Relaxed point defects in BCuS2 (P21)

Each is one defect in a periodic cell, named by the atoms that it adds and removes. Nearby atoms may have rearranged, and its site needn't be the most stable one. Unless it was free, the lattice is the bulk crystal's, which may come from another functional.

One S vacancy (B32Cu32S63, charge +2), relaxed in r2SCAN:
127
Lattice="4.062 0 -11.4715 6.9773 -11.278 0.0003 -6.9773 -11.278 -0.0003" pbc="T T T"
S 4.659 -20.599 -11.077
B 4.931 -16.914 -11.066
S 4.75 -14.955 -11.14
Cu 1.363 -11.667 -11.115
B -2.086 -11.286 -11.066
B 4.959 -11.309 -11.112
S 4.652 -9.323 -11.106
Cu 1.507 -5.697 -11.065
B 4.982 -5.613 -11.09
S 4.76 -3.659 -11.146
Cu 1.467 -16.845 -11.033
Cu 8.424 -11.215 -11.047
S 8.603 -14.711 -10.849
S 1.627 -14.641 -10.849
S 8.527 -9.001 -10.846
S 5.096 -17.446 -9.161
S -1.884 -11.82 -9.152
S 5.086 -11.793 -9.189
S 5.105 -6.155 -9.176
Cu -2.058 -14.039 -9.052
Cu 4.916 -14.014 -9.066
Cu 4.867 -19.648 -9.015
S 1.264 -17.778 -9.007
B 1.48 -14.113 -8.95
S 8.24 -12.157 -9.025
S 1.29 -12.139 -8.98
B 8.39 -8.455 -8.968
Cu 4.871 -8.354 -9.047
S 1.271 -6.56 -8.965
B 1.457 -2.841 -8.972
S -0.175 -9.357 -8.459
B 1.318 -8.339 -8.447
S -0.138 -14.96 -8.342
S 6.822 -14.964 -8.348
S 6.785 -9.321 -8.336
B -0.222 -16.917 -8.201
B -0.228 -11.332 -8.186
B 6.743 -11.29 -8.222
B -0.248 -5.624 -8.222
Cu 3.162 -16.883 -8.13
Cu -3.826 -11.249 -8.136
Cu 3.178 -11.218 -8.132
Cu 3.18 -5.602 -8.13
S 2.98 -20.297 -7.968
S 3.044 -14.65 -7.959
S 3.026 -3.374 -7.963
S 2.974 -9.002 -7.927
Cu -0.553 -8.38 -6.378
S -0.409 -17.452 -6.308
Cu -0.6 -14.045 -6.276
Cu 6.376 -14.038 -6.277
S -0.403 -11.808 -6.304
S 6.561 -11.808 -6.33
Cu 6.38 -8.408 -6.268
S -0.407 -6.158 -6.32
B 2.8 -19.736 -6.118
S 2.784 -17.78 -6.095
B 2.831 -14.107 -6.094
S -4.198 -12.139 -6.098
S 2.792 -12.138 -6.095
S 2.801 -6.494 -6.077
B 2.821 -2.826 -6.098
B 2.843 -8.446 -6.024
B 1.248 -16.926 -5.366
S 1.291 -14.964 -5.373
B 1.26 -11.293 -5.358
B 8.213 -11.283 -5.383
S 1.276 -9.311 -5.351
B 1.257 -5.635 -5.368
S 1.284 -3.68 -5.372
S 1.285 -20.591 -5.343
Cu 4.67 -16.847 -5.199
S -2.502 -14.629 -5.155
Cu -2.312 -11.218 -5.189
Cu 4.671 -11.22 -5.187
S -2.486 -8.98 -5.215
Cu 4.678 -5.576 -5.176
S 4.48 -14.623 -5.147
S 4.484 -8.991 -5.123
S 1.051 -17.473 -3.496
S 1.058 -11.847 -3.511
S 1.053 -6.186 -3.505
S 1.026 -0.54 -3.519
Cu 0.951 -19.715 -3.273
B -2.685 -14.119 -3.264
Cu 0.901 -14.076 -3.335
B 4.297 -14.106 -3.252
B -2.668 -8.422 -3.349
Cu 0.944 -8.42 -3.29
Cu 0.9 -2.776 -3.335
B 4.305 -8.464 -3.228
S -2.77 -12.164 -3.132
S 4.222 -12.149 -3.123
S -2.743 -6.5 -3.136
S 4.221 -6.508 -3.113
B 2.62 -16.917 -2.502
B -4.377 -11.301 -2.543
Cu -0.839 -11.265 -2.456
B 2.618 -11.302 -2.499
S -4.071 -9.353 -2.463
B 2.623 -5.631 -2.492
Cu -0.842 -5.54 -2.459
Cu -0.844 -16.863 -2.413
S 2.803 -14.969 -2.45
Cu 6.122 -11.207 -2.397
S 2.809 -9.339 -2.429
S -1.001 -9.057 -2.408
S 2.796 -3.679 -2.45
S -1.032 -14.647 -2.31
S 5.946 -8.988 -2.275
S -1.029 -3.348 -2.306
B -0.331 -8.311 -0.87
Cu -4.826 -8.339 -0.749
S 2.451 -17.482 -0.603
S 2.456 -11.853 -0.619
S -4.593 -11.785 -0.642
S 2.475 -6.178 -0.61
B -0.941 -19.732 -0.364
B -0.869 -14.117 -0.409
Cu 2.617 -14.069 -0.403
Cu -4.348 -14.001 -0.409
S -0.673 -12.135 -0.366
Cu 2.515 -8.386 -0.398
S -0.613 -6.522 -0.403
B -0.883 -2.837 -0.392
S -0.7 -17.761 -0.317
S 6.26 -12.144 -0.316

One S vacancy (B32Cu32S63, charge -2), loosely relaxed in r2SCAN:
127
Lattice="4.062 0 -11.4715 6.9773 -11.278 0.0003 -6.9773 -11.278 -0.0003" pbc="T T T"
S 4.717 -9.309 -11.166
S 4.713 -20.591 -11.113
Cu 1.442 -16.858 -11.057
B 4.934 -16.927 -11.051
S 4.734 -14.952 -11.112
B -2.048 -11.279 -11.052
B 4.915 -11.274 -11.062
Cu 1.457 -5.572 -11.058
B 4.934 -5.65 -11.1
S 4.736 -3.674 -11.134
Cu 1.435 -11.228 -11.001
Cu 8.424 -11.203 -11.05
S 8.535 -8.988 -10.892
S 1.603 -14.642 -10.825
S 8.583 -14.637 -10.841
S 1.597 -9.009 -10.846
S 5.098 -6.169 -9.185
S 5.105 -17.47 -9.137
Cu -2.049 -14.014 -9.06
S -1.875 -11.793 -9.136
S 5.058 -11.786 -9.13
Cu 4.901 -8.387 -9.086
S 1.264 -17.78 -9.014
Cu 4.907 -14.01 -9.025
S 1.279 -12.133 -8.955
S 8.224 -12.118 -9.002
B 1.475 -8.46 -8.97
B 8.416 -8.464 -8.979
Cu -2.008 -8.428 -9.031
S 1.277 -6.481 -9.026
B 1.444 -2.795 -8.958
B 1.458 -14.098 -8.939
S 6.81 -9.314 -8.35
S -0.156 -14.964 -8.327
S 6.822 -14.956 -8.328
B -0.233 -16.922 -8.213
B 6.719 -11.272 -8.198
S -0.105 -9.312 -8.224
B -0.213 -5.649 -8.19
Cu 3.18 -5.518 -8.21
Cu 3.161 -16.901 -8.12
B -0.219 -11.283 -8.13
Cu -3.821 -11.217 -8.128
S 3.023 -20.271 -7.963
S 3.024 -14.676 -7.951
Cu 3.152 -11.179 -7.994
S 3.021 -3.302 -7.963
S 3.027 -8.916 -7.939
S -0.413 -17.457 -6.313
Cu -0.613 -14.05 -6.277
Cu 6.35 -14.012 -6.27
S -0.441 -11.825 -6.264
S 6.527 -11.78 -6.298
Cu 6.359 -8.409 -6.273
Cu 0.475 -8.295 -6.295
S -0.334 -6.197 -6.299
B 2.84 -19.755 -6.06
S 2.78 -17.785 -6.076
B 2.82 -14.152 -6.08
S -4.218 -12.099 -6.079
B 2.692 -8.172 -6.125
S 2.878 -6.287 -6.145
B 2.809 -2.774 -6.082
S 2.693 -12.235 -6.025
S 1.269 -20.59 -5.367
B 1.238 -16.938 -5.361
B 1.299 -5.553 -5.356
S 1.272 -3.607 -5.357
S 1.278 -14.995 -5.348
B 8.191 -11.264 -5.349
Cu 4.716 -16.917 -5.17
B 1.19 -11.374 -5.245
Cu -2.326 -11.171 -5.181
Cu 4.548 -11.179 -5.224
S 4.425 -8.922 -5.188
S 4.483 -14.677 -5.136
S -2.513 -14.583 -5.122
S -2.488 -8.946 -5.13
Cu 4.732 -5.529 -5.124
Cu 1.803 -9.505 -4.925
S 1.073 -6.227 -3.555
S 1.023 -17.482 -3.49
S 1.001 -0.53 -3.481
S 0.976 -11.953 -3.422
Cu 0.841 -19.705 -3.329
Cu 0.876 -14.149 -3.264
B 4.228 -8.482 -3.289
Cu 0.866 -2.753 -3.312
B -2.719 -14.075 -3.231
B 4.281 -14.124 -3.249
B -2.712 -8.5 -3.236
S 4.169 -12.167 -3.122
S -2.795 -12.118 -3.103
S -2.791 -6.529 -3.091
S 4.196 -6.512 -3.109
S 2.624 -9.354 -2.685
B 2.601 -16.94 -2.48
B -4.403 -11.266 -2.469
B 2.536 -11.326 -2.483
Cu -0.814 -5.609 -2.491
B 2.567 -5.648 -2.527
Cu -0.87 -16.857 -2.412
S 2.793 -14.992 -2.427
Cu -0.878 -11.187 -2.395
Cu 6.065 -11.223 -2.398
S -4.24 -9.32 -2.434
S 2.762 -3.668 -2.447
S -1.082 -14.643 -2.264
S -1.051 -8.977 -2.328
S 5.877 -9.007 -2.298
S -1.049 -3.375 -2.291
S 2.43 -17.479 -0.591
S -4.549 -11.828 -0.586
S 2.429 -11.824 -0.584
Cu 2.535 -8.447 -0.585
S 2.433 -6.199 -0.638
B -0.915 -19.745 -0.392
B -0.896 -14.097 -0.364
Cu -4.381 -14.044 -0.399
Cu 2.584 -14.042 -0.397
B -0.925 -8.478 -0.445
Cu -4.399 -8.417 -0.383
S -0.699 -6.485 -0.358
B -0.891 -2.825 -0.384
S -0.693 -17.772 -0.315
S -0.713 -12.131 -0.299
S 6.277 -12.13 -0.309

One S vacancy (B32Cu32S63, charge +1, atomic moments summing to 0.5 μB), loosely relaxed in r2SCAN:
127
Lattice="4.062 0 -11.4715 6.9773 -11.278 0.0003 -6.9773 -11.278 -0.0003" pbc="T T T"
S 4.666 -20.599 -11.062
B 4.933 -16.915 -11.061
S 4.745 -14.951 -11.138
Cu 1.378 -11.597 -11.109
B -2.082 -11.282 -11.055
B 4.954 -11.294 -11.104
S 4.674 -9.306 -11.105
Cu 1.494 -5.669 -11.078
B 4.968 -5.623 -11.077
S 4.75 -3.666 -11.145
Cu 1.459 -16.844 -11.036
Cu 8.424 -11.219 -11.046
S 8.599 -14.696 -10.859
S 1.622 -14.635 -10.849
S 8.549 -9.007 -10.83
S 5.107 -17.447 -9.16
S -1.881 -11.826 -9.154
S 5.093 -11.795 -9.185
S 5.096 -6.156 -9.167
Cu 4.922 -14.017 -9.062
Cu 4.916 -2.762 -9.054
B 1.428 -19.735 -8.955
Cu 4.891 -19.651 -8.987
S 1.268 -17.777 -9.005
B 1.474 -14.098 -8.954
S 8.245 -12.156 -9.021
S 1.296 -12.125 -8.981
Cu 4.885 -8.364 -9.029
S 1.265 -6.577 -9.036
B 1.457 -2.842 -8.975
B 1.417 -8.41 -8.691
S 6.829 -14.971 -8.352
S -0.16 -9.346 -8.409
S -0.141 -14.957 -8.344
S 6.8 -9.322 -8.33
B -0.224 -16.916 -8.208
B -0.226 -11.287 -8.207
B 6.749 -11.289 -8.22
B -0.207 -5.644 -8.225
Cu 3.174 -16.881 -8.132
Cu -3.819 -11.249 -8.134
Cu 3.19 -11.205 -8.123
Cu 3.142 -5.615 -8.147
S 2.992 -20.297 -7.953
S 3.039 -14.646 -7.963
S 3.024 -3.38 -7.967
S 3.001 -8.989 -7.924
S -0.41 -17.45 -6.314
Cu -0.601 -14.044 -6.277
Cu 6.374 -14.047 -6.282
S -0.403 -11.814 -6.314
S 6.562 -11.813 -6.326
Cu -0.604 -8.417 -6.33
Cu 6.376 -8.406 -6.263
S -0.398 -6.181 -6.331
B 2.8 -19.74 -6.1
S 2.78 -17.781 -6.095
B 2.828 -14.105 -6.097
S -4.2 -12.144 -6.096
S 2.793 -12.141 -6.097
B 2.855 -8.465 -6.051
S 2.794 -6.504 -6.095
B 2.821 -2.832 -6.101
B 1.245 -16.925 -5.37
S 1.288 -14.963 -5.374
B 1.254 -11.29 -5.373
B 8.212 -11.285 -5.379
S 1.284 -9.322 -5.385
B 1.254 -5.646 -5.38
S 1.284 -3.685 -5.376
S 1.28 -20.594 -5.335
Cu 4.677 -16.857 -5.207
S -2.502 -14.635 -5.155
Cu -2.309 -11.225 -5.19
Cu 4.672 -11.22 -5.185
S -2.504 -8.989 -5.181
Cu 4.67 -5.587 -5.185
S 4.477 -14.629 -5.149
S 4.489 -8.992 -5.102
S 1.042 -17.467 -3.5
S 1.055 -11.841 -3.516
S 1.049 -6.184 -3.511
S 1.028 -0.544 -3.514
Cu 0.948 -8.413 -3.359
Cu 0.949 -19.711 -3.262
B -2.688 -14.12 -3.263
Cu 0.895 -14.07 -3.337
B 4.291 -14.106 -3.255
B -2.676 -8.433 -3.322
Cu 0.898 -2.78 -3.34
B 4.302 -8.465 -3.219
S -2.773 -12.165 -3.127
S 4.217 -12.149 -3.121
S -2.754 -6.501 -3.133
S 4.215 -6.505 -3.116
B 2.61 -16.915 -2.505
S 2.795 -14.964 -2.451
B -4.378 -11.3 -2.527
Cu -0.842 -11.254 -2.454
B 2.611 -11.293 -2.5
B 2.615 -5.635 -2.494
Cu -0.847 -5.544 -2.456
Cu -0.851 -16.861 -2.407
Cu 6.121 -11.205 -2.4
S -4.081 -9.353 -2.436
S 2.794 -9.33 -2.426
S -0.991 -9.038 -2.399
S 2.791 -3.68 -2.45
S -1.034 -14.643 -2.308
S 5.944 -8.988 -2.262
S -1.032 -3.346 -2.309
B -0.42 -8.325 -0.797
Cu -4.799 -8.336 -0.705
S 2.447 -17.47 -0.612
S -4.585 -11.792 -0.629
S 2.45 -11.841 -0.619
S 2.458 -6.175 -0.61
B -0.928 -19.734 -0.355
B -0.875 -14.11 -0.405
Cu 2.607 -14.058 -0.406
Cu -4.362 -14.011 -0.409
S -0.674 -12.125 -0.361
Cu 2.561 -8.385 -0.381
S -0.634 -6.522 -0.394
B -0.887 -2.831 -0.394
S -0.699 -17.76 -0.311
S 6.267 -12.139 -0.319

One S vacancy (B32Cu32S63, charge -1, atomic moments summing to 0.7 μB), loosely relaxed in r2SCAN:
127
Lattice="4.062 0 -11.4715 6.9773 -11.278 0.0003 -6.9773 -11.278 -0.0003" pbc="T T T"
S 4.717 -9.306 -11.152
S 4.716 -20.591 -11.119
Cu 1.443 -16.856 -11.053
B 4.932 -16.923 -11.053
S 4.735 -14.949 -11.118
B -2.048 -11.28 -11.061
B 4.917 -11.269 -11.069
Cu 1.454 -5.573 -11.06
B 4.928 -5.648 -11.092
S 4.735 -3.675 -11.133
Cu 1.438 -11.224 -11.019
Cu 8.425 -11.206 -11.048
S 1.597 -9.008 -10.853
S 8.545 -8.989 -10.88
S 1.604 -14.641 -10.832
S 8.584 -14.64 -10.841
S 5.089 -6.168 -9.174
S 5.102 -17.469 -9.139
Cu -2.054 -14.019 -9.058
S -1.877 -11.798 -9.144
S 5.069 -11.793 -9.144
Cu 4.896 -8.387 -9.068
B 1.437 -19.738 -8.972
Cu 4.951 -19.703 -9.039
S 1.259 -17.778 -9.011
Cu 4.912 -14.015 -9.034
S 1.278 -12.135 -8.974
S 8.225 -12.127 -9.003
B 1.465 -8.46 -8.986
S 1.273 -6.49 -9.029
B 1.444 -2.806 -8.959
B 1.456 -14.099 -8.95
S -0.155 -14.963 -8.331
S 6.821 -14.969 -8.329
S 6.809 -9.316 -8.345
B -0.238 -16.923 -8.21
B -0.222 -11.284 -8.168
B 6.726 -11.274 -8.202
S -0.117 -9.315 -8.244
B -0.217 -5.659 -8.194
Cu 3.163 -5.538 -8.183
Cu 3.161 -16.899 -8.12
Cu -3.823 -11.221 -8.129
S 3.019 -20.273 -7.958
S 3.024 -14.667 -7.957
Cu 3.161 -11.187 -8.044
S 3.019 -3.319 -7.961
S 3.006 -8.941 -7.932
S -0.416 -17.448 -6.309
Cu -0.616 -14.04 -6.277
Cu 6.357 -14.025 -6.274
S -0.44 -11.802 -6.282
S 6.535 -11.79 -6.304
Cu 0.432 -8.361 -6.271
Cu 6.356 -8.401 -6.27
S -0.342 -6.219 -6.293
B 2.836 -19.748 -6.064
S 2.776 -17.777 -6.075
B 2.824 -14.141 -6.089
S 2.721 -12.202 -6.054
S -4.219 -12.112 -6.084
B 2.68 -8.26 -6.116
S 2.848 -6.353 -6.126
B 2.805 -2.789 -6.086
S 1.27 -20.591 -5.368
B 1.236 -16.927 -5.359
S 1.277 -14.972 -5.354
B 8.195 -11.266 -5.352
S 1.272 -3.635 -5.357
B 1.191 -11.389 -5.309
B 1.284 -5.582 -5.345
Cu 4.713 -16.912 -5.172
Cu -2.338 -11.167 -5.181
Cu 4.589 -11.186 -5.215
S 4.419 -8.942 -5.172
S 4.48 -14.668 -5.141
S -2.515 -14.589 -5.131
S -2.489 -8.941 -5.13
Cu 4.708 -5.536 -5.139
Cu 1.727 -9.474 -4.753
S 1.019 -17.466 -3.491
S 0.987 -11.88 -3.453
S 1.07 -6.245 -3.541
S 1.011 -0.538 -3.488
Cu 0.854 -19.694 -3.334
Cu 0.876 -14.105 -3.283
B 4.261 -8.469 -3.267
Cu 0.868 -2.763 -3.317
B -2.719 -14.08 -3.236
B 4.285 -14.123 -3.249
B -2.713 -8.491 -3.235
S 4.189 -12.161 -3.122
S -2.794 -12.123 -3.112
S -2.794 -6.518 -3.091
S 4.203 -6.505 -3.107
S 2.669 -9.338 -2.615
B 2.594 -16.93 -2.481
B -4.4 -11.267 -2.474
B 2.576 -11.312 -2.48
B 2.569 -5.653 -2.518
Cu -0.817 -5.609 -2.484
Cu -0.868 -16.84 -2.405
S 2.788 -14.975 -2.435
Cu -0.888 -11.176 -2.395
Cu 6.092 -11.214 -2.397
S -4.235 -9.319 -2.436
S 2.766 -3.676 -2.448
S -1.071 -14.626 -2.275
S -1.05 -8.964 -2.325
S 5.897 -8.997 -2.297
S -1.049 -3.376 -2.293
S 2.428 -17.471 -0.594
S -4.549 -11.829 -0.594
S 2.432 -11.824 -0.595
S 2.431 -6.193 -0.628
Cu 2.545 -8.429 -0.528
B -0.91 -19.737 -0.386
B -0.893 -14.093 -0.367
Cu -4.383 -14.045 -0.404
Cu 2.59 -14.04 -0.4
B -0.918 -8.471 -0.44
Cu -4.4 -8.409 -0.389
S -0.7 -6.484 -0.353
B -0.891 -2.826 -0.384
S -0.694 -17.768 -0.314
S -0.707 -12.126 -0.311
S 6.277 -12.131 -0.313

One Cu vacancy (B32Cu31S64, charge -1), loosely relaxed in r2SCAN:
127
Lattice="4.062 0 -11.4715 6.9773 -11.278 0.0003 -6.9773 -11.278 -0.0003" pbc="T T T"
S 4.744 -9.314 -11.15
S 4.744 -20.592 -11.138
Cu 1.455 -16.867 -11.059
B 4.943 -16.921 -11.083
S 4.748 -14.951 -11.142
B -2.031 -11.288 -11.068
B 4.941 -11.284 -11.091
Cu 1.458 -11.222 -11.07
Cu 1.457 -5.582 -11.062
B 4.939 -5.641 -11.086
S 4.741 -3.672 -11.136
Cu 8.43 -11.228 -11.048
S 1.619 -14.654 -10.858
S 8.591 -14.647 -10.851
S 1.616 -9.009 -10.866
S 8.595 -9.012 -10.851
S 5.101 -17.459 -9.17
S -1.864 -11.807 -9.156
S 5.108 -11.817 -9.177
S 5.101 -6.175 -9.173
Cu 4.925 -19.679 -9.053
Cu -2.054 -14.023 -9.051
Cu 4.92 -14.033 -9.058
Cu 4.922 -8.392 -9.067
B 1.463 -19.748 -8.964
S 1.271 -17.784 -9.017
B 1.462 -14.1 -8.978
S 1.287 -12.146 -9.034
S 8.268 -12.14 -8.998
B 1.458 -8.463 -8.98
S 1.279 -6.501 -9.021
B 1.463 -2.823 -8.966
S -0.132 -9.33 -8.353
S -0.144 -14.962 -8.343
S 6.83 -14.97 -8.346
S 6.827 -9.331 -8.349
B -0.226 -16.922 -8.216
B -0.197 -11.304 -8.185
B 6.757 -11.293 -8.212
B -0.224 -5.655 -8.217
Cu 3.171 -16.887 -8.132
Cu -3.795 -11.25 -8.079
Cu 3.177 -11.243 -8.139
Cu 3.176 -5.591 -8.136
S 3.033 -20.288 -7.964
S 3.029 -14.654 -7.97
S 3.033 -9.007 -7.975
S 3.03 -3.361 -7.965
S -0.412 -17.451 -6.321
Cu -0.61 -13.998 -6.275
Cu 6.368 -14.045 -6.281
S -0.444 -11.766 -6.322
S 6.571 -11.815 -6.322
Cu -0.645 -8.433 -6.263
Cu 6.378 -8.408 -6.276
S -0.407 -6.188 -6.323
B 2.841 -19.768 -6.08
S 2.778 -17.788 -6.093
B 2.819 -14.103 -6.105
S 2.784 -12.144 -6.102
B 2.818 -8.465 -6.106
S 2.784 -6.501 -6.101
B 2.81 -2.791 -6.097
S -4.152 -12.135 -6.039
S 1.278 -20.616 -5.375
B 1.244 -16.924 -5.373
S 1.28 -14.958 -5.38
B 1.214 -11.297 -5.417
B 8.243 -11.312 -5.374
S 1.287 -9.321 -5.389
B 1.243 -5.645 -5.376
S 1.277 -3.681 -5.374
Cu 4.669 -16.873 -5.193
S -2.506 -14.613 -5.152
S 4.469 -14.639 -5.152
Cu 4.669 -11.225 -5.194
S -2.533 -9.067 -5.152
S 4.472 -8.993 -5.154
Cu 4.666 -5.563 -5.192
S 1.029 -17.472 -3.506
S 1.02 -11.823 -3.529
S 1.035 -6.19 -3.51
S 1.02 -0.558 -3.501
Cu 0.893 -19.71 -3.337
Cu 0.874 -14.054 -3.341
B 4.278 -14.109 -3.257
B -2.698 -8.501 -3.301
B 4.284 -8.469 -3.257
Cu 0.882 -8.424 -3.35
Cu 0.877 -2.785 -3.334
B -2.712 -14.071 -3.249
S -2.788 -12.146 -3.156
S 4.203 -12.149 -3.127
S -2.77 -6.52 -3.13
S 4.209 -6.509 -3.129
B 2.605 -16.931 -2.506
S 2.779 -14.967 -2.461
B -4.365 -11.31 -2.506
B 2.587 -11.289 -2.516
S -4.189 -9.341 -2.456
S 2.783 -9.325 -2.462
B 2.603 -5.64 -2.503
S 2.776 -3.683 -2.45
Cu -0.861 -16.843 -2.416
Cu -0.886 -11.233 -2.422
Cu 6.115 -11.213 -2.411
Cu -0.861 -5.576 -2.421
S -1.054 -14.627 -2.302
S -1.044 -9.007 -2.318
S 5.935 -8.995 -2.302
S -1.05 -3.359 -2.299
S 2.443 -17.473 -0.619
S -4.537 -11.837 -0.61
S 2.445 -11.829 -0.625
S 2.441 -6.193 -0.621
B -0.881 -19.741 -0.389
B -0.88 -14.101 -0.398
Cu -4.377 -14.048 -0.407
Cu 2.604 -14.044 -0.42
B -0.885 -8.467 -0.409
Cu -4.38 -8.412 -0.427
Cu 2.605 -8.408 -0.417
B -0.884 -2.819 -0.387
S -0.687 -17.77 -0.332
S -0.684 -12.132 -0.343
S 6.288 -12.13 -0.322
S -0.687 -6.493 -0.337

One B vacancy (B31Cu32S64, charge -3), relaxed in r2SCAN:
127
Lattice="4.062 0 -11.4715 6.9773 -11.278 0.0003 -6.9773 -11.278 -0.0003" pbc="T T T"
S 4.651 -20.54 -11.174
S 4.706 -3.687 -11.162
B 4.923 -16.885 -11.094
S 4.742 -14.921 -11.143
B 4.95 -11.286 -11.092
Cu 1.397 -11.246 -11.092
Cu 8.521 -11.216 -11.063
S 4.739 -9.313 -11.147
Cu 1.431 -5.63 -11.05
B 4.931 -5.609 -11.093
Cu 1.428 -16.827 -11.045
S 1.592 -14.625 -10.866
S 1.585 -9.022 -10.86
S 8.594 -8.98 -10.856
S 8.541 -14.708 -10.844
S 5.099 -17.449 -9.178
S 5.106 -11.811 -9.167
S 5.105 -6.18 -9.17
Cu 4.94 -19.681 -9.14
Cu -2.048 -14.004 -9.063
Cu 4.916 -14.026 -9.053
Cu 4.922 -8.399 -9.06
B 1.462 -19.751 -8.99
S 1.271 -17.776 -9.018
B 1.445 -14.085 -8.985
S 1.271 -12.146 -9.004
S 8.265 -12.138 -9.018
S -1.802 -11.816 -9.018
B 1.43 -8.482 -8.968
S 1.263 -6.516 -9.008
B 1.447 -2.824 -8.989
S -0.156 -14.969 -8.352
S 6.821 -14.963 -8.333
S -0.153 -9.339 -8.327
S 6.833 -9.337 -8.344
B -0.219 -16.919 -8.221
B 6.767 -11.302 -8.22
B -0.238 -5.649 -8.223
Cu 3.174 -16.881 -8.14
B -0.259 -11.35 -8.136
Cu 3.163 -11.251 -8.138
Cu -3.751 -11.223 -8.122
Cu 3.167 -5.605 -8.143
S 3.038 -20.271 -7.981
S 3.021 -14.649 -7.974
S 3.021 -9.015 -7.97
S 3.02 -3.376 -7.985
S -0.405 -17.46 -6.32
Cu 6.373 -14.052 -6.273
Cu -0.606 -14.05 -6.279
S 6.567 -11.819 -6.316
Cu -0.597 -8.419 -6.284
Cu 6.385 -8.42 -6.278
S -0.411 -6.182 -6.319
S -0.342 -11.822 -6.238
B 2.818 -19.755 -6.124
S 2.778 -17.783 -6.103
B 2.822 -14.108 -6.111
S -4.217 -12.157 -6.115
S 2.795 -12.148 -6.086
B 2.824 -8.476 -6.104
S 2.775 -6.51 -6.104
B 2.814 -2.829 -6.121
S 1.295 -20.612 -5.373
B 1.247 -16.928 -5.37
S 1.285 -14.964 -5.376
S 1.298 -9.328 -5.36
B 1.24 -5.648 -5.373
S 1.288 -3.689 -5.367
B 1.269 -11.297 -5.316
B 8.22 -11.315 -5.349
Cu -2.295 -11.227 -5.274
Cu 4.667 -16.87 -5.191
S -2.504 -14.653 -5.178
S 4.465 -14.637 -5.164
Cu 4.677 -11.229 -5.183
S -2.504 -8.997 -5.171
S 4.474 -8.996 -5.161
Cu 4.667 -5.601 -5.196
S 1.04 -17.473 -3.512
S 1.073 -11.823 -3.458
S 1.043 -6.192 -3.508
S 1.057 -0.538 -3.501
Cu 0.901 -19.717 -3.326
B -2.674 -14.098 -3.283
Cu 0.895 -14.056 -3.333
B 4.293 -14.107 -3.262
B -2.704 -8.476 -3.263
B 4.319 -8.48 -3.253
Cu 0.904 -8.427 -3.322
Cu 0.865 -2.762 -3.329
S -2.697 -12.155 -3.247
S 4.245 -12.145 -3.115
S -2.774 -6.516 -3.131
S 4.215 -6.511 -3.13
B 2.601 -16.921 -2.49
Cu -0.846 -16.831 -2.456
S 2.787 -14.958 -2.455
B -4.274 -11.347 -2.478
B 2.646 -11.291 -2.467
S -4.159 -9.337 -2.463
B 2.617 -5.627 -2.508
S 2.797 -3.677 -2.469
Cu -0.857 -11.22 -2.394
S 2.81 -9.326 -2.449
Cu -0.86 -5.604 -2.424
S -1.037 -14.623 -2.311
Cu 6.164 -11.225 -2.27
S -1.038 -8.999 -2.306
S 5.933 -8.981 -2.296
S -1.073 -3.4 -2.332
S -4.509 -11.808 -0.723
S 2.422 -17.472 -0.627
S 2.482 -11.811 -0.584
S 2.44 -6.184 -0.625
Cu -4.423 -13.996 -0.45
S -0.72 -17.672 -0.351
B -0.895 -14.08 -0.386
Cu 2.599 -14.023 -0.414
B -0.907 -8.473 -0.381
Cu -4.459 -8.425 -0.418
Cu 2.603 -8.396 -0.406
B -0.99 -2.786 -0.423
B -0.83 -19.616 -0.337
S 6.286 -12.269 -0.276
S -0.694 -12.118 -0.315
S -0.696 -6.5 -0.327
